Relaxed point defects in NaAlSe2 (I4/mcm)

Each is one defect in a periodic cell, named by the atoms that it adds and removes. Nearby atoms may have rearranged, and its site needn't be the most stable one. Unless it was free, the lattice is the bulk crystal's, which may come from another functional.

Na in place of one Se atom (Al12Na13Se23, charge +1), relaxed in r2SCAN+rVV10:
48
Lattice="7.5674 -7.5674 0 7.5674 7.5674 0 3.7837 3.7837 9.4732" pbc="T T T"
Se 12.443 -1.43 0.002
Se 9.923 1.087 0.005
Se 8.886 5.107 0.003
Na 9.474 -1.884 0.062
Al 7.475 -3.878 1.375
Al 3.797 0.011 1.587
Al 11.357 0 1.645
Al 7.611 3.824 1.583
Na 11.351 3.817 1.595
Na 7.602 7.564 1.593
Na 7.34 0.255 1.676
Na 4.044 3.547 1.678
Se 8.813 -5.07 3.038
Se 6.282 -2.54 3.036
Se 10.066 6.28 3.133
Se 10.05 -1.313 3.18
Se 5.071 1.28 3.212
Se 12.614 1.26 3.231
Se 8.866 2.498 3.153
Se 6.285 5.078 3.152
Na 15.099 0.005 4.706
Na 11.351 3.742 4.707
Al 15.091 3.739 4.653
Al 7.555 3.769 4.719
Al 11.331 7.544 4.747
Na 11.325 -3.753 4.764
Na 7.603 -0.037 4.762
Al 11.325 -0.031 4.822
Se 8.807 -2.545 6.267
Se 13.792 2.445 6.299
Se 6.284 2.496 6.306
Se 8.853 5.069 6.276
Se 12.65 6.28 6.312
Se 10.061 8.863 6.306
Se 12.604 -1.303 6.42
Se 10.058 1.255 6.417
Al 15.114 3.762 7.837
Na 11.14 4.012 7.785
Na 7.791 7.35 7.788
Na 7.579 0.044 7.87
Na 3.813 3.785 7.869
Al 7.575 3.79 7.876
Al 11.394 7.613 7.875
Al 11.29 -0.064 8.082
Se 9.854 -1.491 9.441
Se 8.902 2.546 9.468
Se 6.332 5.117 9.468
Se 10.11 6.322 9.457

Na in place of one Se atom (Al12Na13Se23, charge +3), relaxed in r2SCAN+rVV10:
48
Lattice="7.5674 -7.5674 0 7.5674 7.5674 0 3.7837 3.7837 9.4732" pbc="T T T"
Se 12.446 -1.46 0.002
Se 2.583 1.412 0.002
Se 8.922 5.141 0.002
Na 9.271 -2.086 0.071
Al 11.337 -0.013 1.552
Al 3.869 0.078 1.574
Al 7.643 3.857 1.587
Na 11.162 3.967 1.57
Na 7.762 7.379 1.575
Na 7.394 0.385 1.664
Na 4.178 3.601 1.667
Al 6.849 -4.506 2.133
Se 10.068 -1.287 3.124
Se 12.672 1.325 3.067
Se 8.926 2.557 3.145
Se 6.341 5.142 3.144
Se 10.132 6.341 3.125
Se 8.835 -5.098 3.211
Se 6.259 -2.515 3.205
Se 5.132 1.34 3.215
Al 11.38 0.027 4.675
Al 7.614 3.831 4.71
Na 11.368 3.937 4.705
Na 7.726 7.581 4.71
Al 7.594 -3.755 4.8
Al 3.826 0.037 4.751
Na 7.582 0.155 4.752
Na 3.936 3.793 4.754
Se 10.004 1.247 6.249
Se 12.601 -1.343 6.254
Se 13.827 2.482 6.333
Se 6.347 2.566 6.315
Se 8.907 5.123 6.276
Se 12.705 6.335 6.319
Se 10.118 8.913 6.317
Se 8.881 -2.481 6.444
Al 10.618 -0.733 7.33
Na 11.181 4.137 7.789
Na 7.923 7.394 7.8
Na 7.365 0.191 7.879
Na 3.967 3.581 7.88
Al 15.098 3.744 7.926
Al 7.643 3.857 7.896
Al 11.426 7.641 7.875
Se 9.94 -1.416 9.465
Se 8.978 2.572 9.47
Se 13.679 4.881 9.471
Se 10.15 6.359 9.458

Na in place of one Se atom (Al12Na13Se23, charge -3), loosely relaxed in r2SCAN+rVV10:
48
Lattice="7.5674 -7.5674 0 7.5674 7.5674 0 3.7837 3.7837 9.4732" pbc="T T T"
Se 4.922 -1.41 0.015
Se 12.753 -1.111 0.005
Se 8.768 5.031 0.018
Al 8.106 -3.293 1.314
Al 7.489 3.726 1.541
Al 3.613 -0.16 1.575
Na 7.246 -0.162 1.616
Al 11.502 0.157 1.635
Na 15.085 0.415 1.57
Na 3.638 3.465 1.61
Na 11.813 3.705 1.581
Se 10.096 -1.242 3.001
Se 8.734 2.414 3.104
Se 6.177 4.954 3.118
Se 4.934 1.152 3.15
Se 9.929 6.171 3.197
Se 8.858 -5.146 3.304
Se 6.162 -2.478 3.324
Se 12.707 1.348 3.279
Na 11.262 -3.826 4.703
Na 7.523 -0.097 4.716
Al 11.31 -0.046 4.737
Al 7.453 3.671 4.704
Al 15.102 3.773 4.69
Na 15.047 -0.021 4.759
Na 11.286 3.686 4.761
Al 11.238 7.457 4.777
Se 8.932 -2.43 6.193
Se 12.648 -1.327 6.17
Se 10.008 1.278 6.162
Se 6.158 2.355 6.262
Se 8.731 4.922 6.343
Se 13.927 2.561 6.426
Se 12.524 6.198 6.376
Se 9.983 8.753 6.37
Al 15.311 3.946 7.833
Na 11.317 -3.367 7.874
Na 8.03 -0.071 7.89
Al 7.416 3.598 7.898
Na 11.056 3.651 7.872
Na 7.411 7.233 7.875
Al 11.289 7.513 7.94
Al 11.815 0.504 8.13
Se 10.299 -1.09 9.459
Na 13.571 2.21 9.451
Se 6.174 4.912 9.454
Se 14.03 5.197 9.463
Se 9.972 6.188 9.464

Na in place of one Se atom (Al12Na13Se23, charge -2, atomic moments summing to 0.2 μB), relaxed in r2SCAN+rVV10:
48
Lattice="7.5674 -7.5674 0 7.5674 7.5674 0 3.7837 3.7837 9.4732" pbc="T T T"
Se 5.006 -1.335 0.011
Se 8.816 5.068 0.024
Al 7.975 -3.428 1.448
Al 3.684 -0.091 1.582
Na 7.305 -0.056 1.648
Al 11.446 0.095 1.624
Na 15.094 0.319 1.567
Na 3.72 3.534 1.65
Na 11.692 3.744 1.568
Al 7.535 3.769 1.559
Se 10.059 -1.293 3.025
Se 8.778 2.437 3.114
Se 6.209 4.994 3.134
Se 4.982 1.208 3.172
Se 12.667 1.313 3.242
Se 9.981 6.209 3.173
Se 8.837 -5.17 3.286
Se 6.209 -2.521 3.27
Na 11.257 -3.828 4.746
Na 7.518 -0.103 4.742
Al 11.296 -0.062 4.73
Na 15.023 -0.044 4.724
Al 7.493 3.701 4.707
Na 11.305 3.67 4.719
Al 15.103 3.743 4.714
Al 11.271 7.489 4.768
Se 8.893 -2.468 6.243
Se 12.618 -1.319 6.215
Se 9.991 1.252 6.182
Se 6.201 2.418 6.28
Se 8.78 4.971 6.317
Se 13.871 2.518 6.396
Se 12.569 6.224 6.355
Se 10.011 8.783 6.361
Na 11.113 3.73 7.825
Al 15.24 3.882 7.845
Na 7.543 7.305 7.825
Na 11.332 -3.448 7.886
Na 7.903 -0.042 7.885
Al 7.478 3.674 7.891
Al 11.342 7.554 7.926
Al 11.685 0.393 8.027
Se 10.221 -1.144 9.458
Na 13.452 2.102 9.457
Se 16.441 2.558 9.472
Se 6.241 5.001 9.458
Se 13.923 5.104 9.467
Se 10.031 6.238 9.466

Al in place of one Se atom (Al13Na12Se23, charge +1), relaxed in r2SCAN+rVV10:
48
Lattice="7.5674 -7.5674 0 7.5674 7.5674 0 3.7837 3.7837 9.4732" pbc="T T T"
Se 6.58 -4.772 0.007
Al 9.278 -2.096 0.015
Se 2.564 1.356 0
Se 8.878 5.109 0.016
Al 3.814 0.039 1.604
Na 15.284 0.261 1.611
Al 7.595 3.807 1.563
Na 11.653 3.971 1.607
Al 7.876 -3.502 1.69
Al 11.122 -0.241 1.696
Na 7.246 0.165 1.731
Na 3.932 3.485 1.735
Se 12.552 1.2 2.911
Se 8.859 2.479 3.11
Se 6.274 5.071 3.113
Se 10.087 6.29 3.131
Se 8.944 -5.038 3.241
Se 6.344 -2.407 3.233
Se 5.067 1.284 3.256
Se 10 -1.387 3.409
Al 11.398 0.027 4.723
Na 11.333 3.738 4.669
Al 7.548 3.754 4.675
Na 7.569 7.532 4.678
Al 7.631 -3.732 4.75
Na 7.563 -0.038 4.795
Na 3.791 3.748 4.797
Al 11.331 7.533 4.798
Se 13.78 2.416 6.027
Se 12.719 -1.248 6.242
Se 10.119 1.354 6.236
Se 8.849 5.062 6.236
Se 6.3 2.505 6.319
Se 12.646 6.266 6.369
Se 10.061 8.857 6.358
Se 8.776 -2.572 6.592
Na 11.037 3.936 7.741
Na 7.712 7.263 7.737
Al 11.649 0.285 7.797
Al 14.896 3.541 7.766
Na 11.494 -3.509 7.869
Na 7.853 0.182 7.866
Al 7.589 3.815 7.869
Al 11.384 7.601 7.912
Se 15.744 1.992 9.461
Se 8.919 2.572 9.472
Se 13.329 4.344 9.466
Se 10.085 6.299 9.463

Al in place of one Se atom (Al13Na12Se23, charge +3), relaxed in r2SCAN+rVV10:
48
Lattice="7.5674 -7.5674 0 7.5674 7.5674 0 3.7837 3.7837 9.4732" pbc="T T T"
Se 6.361 -4.999 0.143
Se 12.181 -1.61 0.078
Se 9.764 0.831 0.079
Al 9.631 -1.722 0.731
Al 7.777 -3.573 1.527
Al 3.831 0.036 1.575
Al 7.609 3.82 1.564
Na 11.479 4.05 1.606
Na 7.848 7.695 1.601
Al 11.447 0.081 1.718
Na 7.217 0.321 1.669
Na 4.107 3.424 1.667
Se 8.971 -4.945 3.13
Se 6.407 -2.384 3.135
Se 8.901 2.517 3.107
Se 6.302 5.105 3.111
Se 10.096 6.307 3.125
Se 10.067 -1.291 3.185
Se 5.079 1.289 3.24
Se 12.726 1.365 3.177
Al 7.606 -3.751 4.682
Na 7.509 0.076 4.727
Al 11.439 0.081 4.727
Na 3.863 3.725 4.725
Al 7.582 3.788 4.671
Na 11.321 3.919 4.695
Na 7.711 7.527 4.689
Al 11.347 7.555 4.775
Se 12.544 -1.415 6.236
Se 9.934 1.184 6.229
Se 13.815 2.463 6.199
Se 6.308 2.518 6.275
Se 8.87 5.067 6.262
Se 12.661 6.268 6.34
Se 10.052 8.868 6.332
Se 8.836 -2.532 6.538
Al 10.587 -0.768 7.371
Na 4.026 3.572 7.842
Na 11.082 3.889 7.803
Na 7.698 7.277 7.801
Na 7.35 0.234 7.85
Al 14.999 3.638 7.865
Al 7.596 3.798 7.866
Al 11.37 7.586 7.877
Se 10.102 6.303 9.444
Se 8.917 2.531 9.455
Se 6.335 5.127 9.452
Se 12.659 8.887 9.463

Al in place of one Se atom (Al13Na12Se23, charge -1), relaxed in r2SCAN+rVV10:
48
Lattice="7.5674 -7.5674 0 7.5674 7.5674 0 3.7837 3.7837 9.4732" pbc="T T T"
Al 9.14 -1.985 0.024
Se 8.645 5.244 0.015
Al 7.996 -3.629 1.6
Al 3.791 -0.086 1.583
Al 11.039 0.041 1.583
Na 7.469 0.113 1.601
Na 15.171 0.208 1.6
Na 3.76 3.509 1.648
Na 11.8 3.725 1.565
Al 7.527 3.815 1.567
Se 6.366 -2.5 3.148
Se 12.593 1.189 3.06
Se 8.816 2.512 3.124
Se 6.186 5.023 3.139
Se 10.05 6.216 3.141
Se 5.042 1.219 3.189
Se 8.901 -5.172 3.288
Se 9.922 -1.251 3.257
Al 7.576 -3.794 4.727
Al 11.337 -0.026 4.734
Na 15.041 -0.034 4.718
Al 7.501 3.745 4.707
Na 11.287 3.674 4.692
Na 11.275 -3.847 4.762
Na 7.528 -0.117 4.766
Al 11.284 7.517 4.759
Se 12.681 -1.35 6.193
Se 13.697 2.554 6.162
Se 10.134 1.27 6.311
Se 6.271 2.431 6.3
Se 8.825 5.001 6.297
Se 12.61 6.292 6.341
Se 9.988 8.801 6.334
Se 8.836 -2.613 6.435
Na 7.557 7.284 7.833
Na 11.433 -3.562 7.869
Na 8.023 -0.067 7.904
Al 11.768 0.183 7.882
Al 7.573 3.688 7.882
Al 14.814 3.82 7.874
Na 11.256 3.866 7.866
Al 11.329 7.598 7.905
Se 10.391 -1.167 9.469
Se 15.643 2.177 9.461
Se 8.866 2.436 9.471
Se 6.331 5.013 9.467
Se 14.032 5.459 9.469
Se 10.071 6.257 9.461

Al in place of one Se atom (Al13Na12Se23, charge -3), loosely relaxed in r2SCAN+rVV10:
48
Lattice="7.5674 -7.5674 0 7.5674 7.5674 0 3.7837 3.7837 9.4732" pbc="T T T"
Se 6.548 -4.817 0.01
Se 5.009 -1.328 0.012
Se 10.295 1.626 0.041
Se 8.83 5.055 0.013
Se 12.977 -1.065 0.057
Al 11.288 -0.06 1.445
Al 7.96 -3.406 1.503
Al 3.709 -0.072 1.58
Na 7.514 0.02 1.558
Na 15.073 0.387 1.558
Na 3.807 3.749 1.561
Na 11.748 3.716 1.558
Al 7.56 3.782 1.572
Se 10.054 -1.301 3.115
Se 12.592 1.239 3.13
Se 8.898 -5.059 3.191
Se 6.306 -2.46 3.194
Se 4.998 1.218 3.169
Se 8.786 2.453 3.159
Se 6.239 5 3.17
Se 10.002 6.213 3.161
Al 11.322 -0.042 4.719
Na 14.965 -0.024 4.706
Na 11.334 3.599 4.708
Al 7.497 3.703 4.744
Al 15.129 3.767 4.719
Na 11.163 -3.775 4.774
Na 7.592 -0.197 4.769
Al 11.284 7.493 4.753
Se 13.795 2.428 6.131
Se 12.614 -1.316 6.249
Se 10.037 1.245 6.244
Se 6.214 2.412 6.306
Se 8.786 4.984 6.342
Se 12.569 6.219 6.33
Se 10.01 8.776 6.331
Se 8.733 -2.635 6.439
Na 11.215 -3.41 7.927
Na 7.961 -0.149 7.921
Al 11.698 0.347 7.935
Al 7.484 3.684 7.905
Na 11.269 3.753 7.879
Na 7.543 7.462 7.879
Al 11.349 7.558 7.914
Al 14.82 3.455 8.15
Al 13.111 1.763 9.422
Se 6.243 5 9.469
Se 10.044 6.257 9.472

Al in place of one Se atom (Al13Na12Se23, charge +2, atomic moments summing to 0.3 μB), relaxed in r2SCAN+rVV10:
48
Lattice="7.5674 -7.5674 0 7.5674 7.5674 0 3.7837 3.7837 9.4732" pbc="T T T"
Al 9.352 -2.009 0.013
Se 9.571 0.591 0
Se 2.57 1.353 0
Se 8.882 5.117 0.013
Al 7.742 -3.623 1.64
Al 3.82 0.034 1.605
Al 7.607 3.818 1.571
Na 11.537 3.999 1.612
Na 7.769 7.728 1.619
Al 11.163 -0.198 1.721
Na 7.23 0.24 1.71
Na 4.024 3.448 1.716
Se 12.581 1.226 2.95
Se 8.871 2.483 3.116
Se 6.271 5.078 3.118
Se 10.088 6.293 3.138
Se 8.944 -5.01 3.183
Se 6.359 -2.408 3.178
Se 5.071 1.279 3.261
Se 10.01 -1.37 3.398
Al 7.632 -3.727 4.74
Al 11.409 0.043 4.74
Al 7.551 3.76 4.674
Na 11.305 3.774 4.692
Na 7.59 7.508 4.697
Na 7.541 0.007 4.777
Na 3.817 3.733 4.776
Al 11.332 7.536 4.799
Se 13.771 2.416 6.067
Se 8.853 5.061 6.234
Se 12.724 -1.235 6.296
Se 10.121 1.358 6.288
Se 6.299 2.51 6.309
Se 10.054 8.864 6.35
Se 12.655 6.265 6.359
Se 8.794 -2.562 6.556
Al 11.525 0.168 7.83
Al 14.932 3.577 7.759
Na 11.024 4 7.758
Na 7.788 7.235 7.759
Na 7.732 0.21 7.853
Al 7.594 3.81 7.866
Na 3.982 3.949 7.855
Al 11.395 7.612 7.899
Se 10.27 -1.085 9.47
Se 15.741 2.001 9.47
Se 8.921 2.565 9.471
Se 10.104 6.312 9.459

Al in place of one Se atom (Al13Na12Se23, charge -2, atomic moments summing to 0.2 μB), relaxed in r2SCAN+rVV10:
48
Lattice="7.5674 -7.5674 0 7.5674 7.5674 0 3.7837 3.7837 9.4732" pbc="T T T"
Se 6.458 -4.93 0.018
Se 5.095 -1.27 0.004
Se 6.308 2.513 0.003
Se 8.867 5.114 0.004
Se 12.827 -1.195 0.056
Se 10.193 1.538 0.055
Al 7.843 -3.519 1.539
Al 11.299 -0.033 1.501
Al 3.791 0.004 1.575
Na 7.587 0.111 1.616
Na 15.11 0.249 1.557
Na 3.899 3.811 1.611
Al 7.61 3.824 1.574
Na 11.641 3.755 1.556
Se 10.027 -1.314 3.104
Se 12.598 1.232 3.135
Se 10.064 6.273 3.129
Se 8.884 -5.076 3.191
Se 6.281 -2.482 3.197
Se 5.06 1.27 3.191
Se 8.843 2.503 3.161
Se 6.288 5.05 3.164
Al 11.309 -0.055 4.71
Na 15.002 -0.024 4.696
Na 11.335 3.634 4.691
Al 7.534 3.741 4.743
Al 15.112 3.747 4.731
Na 11.153 -3.781 4.792
Na 7.591 -0.209 4.8
Al 11.326 7.532 4.75
Se 13.756 2.39 6.121
Se 12.572 -1.379 6.232
Se 10.003 1.212 6.241
Se 6.269 2.46 6.322
Se 8.832 5.038 6.322
Se 12.609 6.255 6.333
Se 10.041 8.816 6.328
Se 8.69 -2.669 6.477
Na 11.269 3.836 7.838
Na 7.616 7.485 7.844
Na 11.193 -3.563 7.922
Na 7.85 -0.151 7.92
Al 11.573 0.187 7.885
Al 7.546 3.746 7.901
Al 11.383 7.597 7.907
Al 14.75 3.43 8.125
Al 12.993 1.671 9.38
Se 6.31 5.086 9.466

Al in place of one Se atom (Al13Na12Se23, charge -4, atomic moments summing to 0.4 μB), relaxed in r2SCAN+rVV10:
48
Lattice="7.5674 -7.5674 0 7.5674 7.5674 0 3.7837 3.7837 9.4732" pbc="T T T"
Se 6.586 -4.773 0.004
Al 9.407 -1.961 0.016
Se 5.029 -1.308 0.009
Se 13.024 -1.067 0.008
Se 8.851 5.062 0.016
Al 11.066 -0.281 1.374
Al 7.993 -3.376 1.526
Na 14.992 0.395 1.549
Na 11.742 3.643 1.535
Al 3.717 -0.063 1.569
Na 7.598 0.025 1.593
Na 3.837 3.836 1.602
Al 7.576 3.787 1.566
Se 12.455 1.128 3.042
Se 10.015 6.205 3.138
Se 8.86 -5.108 3.186
Se 6.266 -2.473 3.178
Se 4.994 1.233 3.162
Se 8.777 2.438 3.168
Se 6.257 5.012 3.167
Se 9.97 -1.436 3.421
Na 14.908 0.007 4.675
Na 11.329 3.544 4.663
Al 7.5 3.71 4.745
Al 15.099 3.751 4.689
Al 11.278 7.493 4.734
Na 11.119 -3.809 4.809
Na 7.595 -0.242 4.795
Al 11.306 -0.061 4.769
Se 13.728 2.404 6.012
Se 12.658 -1.283 6.299
Se 10.056 1.276 6.293
Se 6.213 2.438 6.314
Se 8.803 4.989 6.335
Se 12.585 6.254 6.31
Se 10.011 8.773 6.312
Se 8.701 -2.682 6.452
Na 11.214 -3.373 7.929
Na 7.987 -0.164 7.92
Al 7.501 3.706 7.908
Na 11.423 3.817 7.875
Na 7.584 7.572 7.884
Al 11.368 7.58 7.91
Al 11.76 0.416 7.974
Al 14.857 3.482 8.081
Se 14.062 5.443 9.44
Se 6.256 5.017 9.469
Se 10.06 6.269 9.464

Al in place of one Na atom (Al13Na11Se24, charge +2), relaxed in r2SCAN+rVV10:
48
Lattice="7.5674 -7.5674 0 7.5674 7.5674 0 3.7837 3.7837 9.4732" pbc="T T T"
Se 8.907 -2.593 0.012
Se 10.002 1.253 0.047
Se 2.12 0.845 0.283
Al 7.611 3.566 1.53
Al 7.552 -3.843 1.571
Na 11.172 -3.767 1.592
Na 7.795 -0.243 1.56
Al 4.014 -0.04 1.605
Al 11.401 -0.005 1.572
Na 11.502 3.581 1.574
Al 8.648 6.498 1.581
Se 6.733 5.46 2.854
Se 6.302 -2.446 3.098
Se 10.151 -1.343 3.145
Se 5.039 1.439 3.148
Se 8.806 -5.08 3.209
Se 12.584 1.337 3.174
Se 8.804 2.473 3.239
Se 10.372 6.103 3.19
Al 7.519 -3.721 4.728
Na 7.562 0.049 4.722
Al 11.321 0.036 4.743
Na 14.922 0.292 4.664
Na 11.43 3.645 4.75
Al 7.627 3.947 4.737
Al 3.817 0.198 4.791
Na 11.114 -3.637 4.858
Se 6.156 2.645 6.154
Se 8.756 -2.408 6.323
Se 12.608 -1.256 6.315
Se 10.024 1.339 6.305
Se 13.759 2.587 6.298
Se 12.574 6.36 6.308
Se 9.986 8.95 6.304
Se 8.711 5.215 6.448
Na 15.02 0.244 7.8
Al 11.169 7.556 7.823
Na 7.706 -0.057 7.86
Al 11.312 0.04 7.875
Al 7.412 3.741 7.867
Na 11.279 3.843 7.873
Al 15.068 3.826 7.894
Na 11.038 -3.563 7.995
Se 9.992 -1.223 9.433
Se 16.421 2.53 9.407
Se 8.891 2.564 9.364
Se 12.828 8.567 9.429
Se 9.918 6.33 9.455

Al in place of one Na atom (Al13Na11Se24, charge +1, atomic moments summing to 0.4 μB), relaxed in r2SCAN+rVV10:
48
Lattice="7.5674 -7.5674 0 7.5674 7.5674 0 3.7837 3.7837 9.4732" pbc="T T T"
Se 8.892 -2.56 0.012
Se 10.029 1.268 0.025
Se 8.948 4.919 0.038
Se 2.35 1.089 0.103
Al 7.559 -3.835 1.571
Na 11.265 -3.757 1.581
Na 7.745 -0.192 1.565
Al 3.951 0.003 1.553
Al 11.393 -0.001 1.576
Al 7.568 3.615 1.586
Na 11.469 3.636 1.569
Al 8.316 6.809 1.578
Se 6.482 5.219 3.034
Se 6.285 -2.473 3.117
Se 10.119 -1.327 3.141
Se 10.218 6.196 3.107
Se 8.835 -5.069 3.192
Se 12.593 1.329 3.174
Se 5.055 1.374 3.166
Se 8.832 2.444 3.21
Na 14.954 0.21 4.601
Al 7.54 -3.742 4.728
Al 11.323 0.027 4.735
Na 7.527 0.053 4.723
Na 11.391 3.698 4.747
Al 7.589 3.841 4.74
Na 11.24 -3.674 4.834
Al 3.77 0.127 4.758
Se 8.792 -2.437 6.322
Se 12.614 -1.261 6.312
Se 10.038 1.321 6.306
Se 6.218 2.559 6.253
Se 13.792 2.552 6.295
Se 12.579 6.35 6.308
Se 10.005 8.926 6.309
Se 8.798 5.144 6.357
Na 15.042 0.119 7.809
Na 7.657 -0.019 7.863
Al 11.322 0.034 7.882
Al 7.515 3.774 7.871
Na 11.296 3.847 7.883
Al 15.092 3.808 7.89
Al 11.234 7.589 7.857
Na 11.124 -3.591 8.041
Se 10.008 -1.234 9.437
Se 8.913 2.531 9.4
Se 16.412 2.51 9.429
Se 9.981 6.302 9.443

One Na vacancy (Al32Na31Se64, charge -1), relaxed in r2SCAN+rVV10:
127
Lattice="0 15.1348 0 -15.1348 0 0 -7.5674 7.5674 12.6309" pbc="T T T"
Se -12.575 1.33 0.004
Se -8.85 2.507 0.001
Se -1.335 2.563 0.005
Se -2.508 6.286 -0.001
Se -12.628 8.847 -0.001
Se -13.805 12.575 0.002
Se -2.564 13.803 0.003
Al -15.135 3.791 1.578
Na -11.349 3.792 1.578
Al -7.567 3.793 1.578
Na -3.794 3.794 1.574
Na -15.134 7.566 1.583
Al -11.342 7.566 1.579
Na -7.566 7.564 1.582
Al -3.794 7.566 1.579
Al -15.135 11.344 1.577
Na -11.344 11.344 1.58
Al -7.567 11.341 1.578
Na -3.794 11.347 1.577
Al -11.345 15.133 1.579
Na -7.567 15.132 1.582
Al -3.792 15.134 1.579
Se -6.287 2.507 3.158
Se -13.803 2.563 3.153
Se -16.413 5.087 3.159
Se -8.851 5.075 3.163
Se -12.628 6.285 3.159
Se -5.077 6.28 3.163
Se -2.508 8.847 3.157
Se -10.057 8.851 3.162
Se -13.859 10.047 3.159
Se -6.283 10.056 3.162
Se -16.468 12.571 3.153
Se -8.848 12.625 3.159
Se -12.572 13.8 3.155
Se -5.089 13.856 3.161
Se -10.047 16.412 3.16
Se -2.564 16.468 3.152
Na -15.134 15.135 3.827
Al -15.119 3.8 4.734
Na -11.342 3.779 4.734
Al -7.565 3.789 4.742
Na -3.781 3.786 4.735
Na -15.133 7.564 4.74
Al -11.343 7.563 4.742
Al -3.791 7.569 4.742
Al -15.153 11.332 4.733
Na -11.352 11.343 4.736
Al -7.57 11.341 4.742
Na -3.786 11.351 4.734
Al -11.333 15.117 4.733
Na -7.564 15.13 4.741
Al -3.801 15.151 4.733
Na -7.563 7.562 4.852
Se -13.847 5.083 6.325
Se -6.285 5.066 6.331
Se -17.635 6.281 6.312
Se -10.065 6.282 6.331
Se -5.07 8.848 6.332
Se -12.637 8.85 6.313
Se -16.423 10.05 6.326
Se -8.85 10.064 6.332
Se -13.844 12.61 6.296
Se -6.283 12.633 6.312
Se -17.658 13.843 6.298
Se -10.05 13.848 6.326
Se -12.611 16.427 6.297
Se -5.086 16.42 6.325
Se -8.854 17.632 6.313
Se -16.428 17.657 6.298
Na -15.133 15.134 7.555
Al -18.915 7.556 7.902
Na -15.139 7.57 7.889
Al -11.356 7.574 7.902
Al -15.127 11.346 7.886
Na -18.923 11.354 7.9
Na -11.353 11.351 7.898
Al -7.559 11.354 7.903
Al -18.925 15.123 7.886
Al -11.348 15.143 7.886
Na -7.57 15.137 7.889
Na -18.92 18.921 7.899
Al -15.144 18.922 7.886
Na -11.349 18.916 7.896
Al -7.577 18.912 7.902
Na -7.56 7.558 8.226
Se -20.179 6.274 9.493
Se -12.653 6.278 9.462
Se -17.619 8.854 9.462
Se -10.089 8.856 9.491
Se -13.851 10.065 9.476
Se -6.278 10.088 9.493
Se -16.419 12.636 9.458
Se -8.855 12.652 9.462
Se -20.205 13.848 9.477
Se -12.637 13.851 9.458
Se -17.635 16.417 9.456
Se -10.067 16.419 9.475
Se -13.853 17.632 9.457
Se -6.283 17.615 9.463
Se -16.42 20.203 9.476
Se -8.861 20.177 9.491
Na -15.137 15.135 10.936
Na -15.137 7.569 11.048
Al -15.139 11.356 11.046
Al -18.912 15.136 11.045
Al -11.358 15.132 11.046
Na -7.57 15.136 11.048
Al -15.133 18.909 11.046
Al -11.371 7.549 11.054
Al -18.901 7.584 11.056
Na -11.354 11.346 11.052
Na -18.918 11.352 11.056
Al -7.586 11.368 11.056
Na -18.91 18.914 11.056
Na -11.345 18.907 11.055
Al -7.552 18.9 11.056
Na -7.576 7.575 11.92
Se -12.657 8.844 12.628
Se -13.851 12.644 12.624
Se -21.425 12.656 12.626
Se -17.626 13.85 12.626
Se -12.645 16.418 12.625
Se -16.42 17.624 12.627
Se -8.846 17.612 12.628
Se -13.854 20.194 12.628
Se -17.614 21.424 12.628
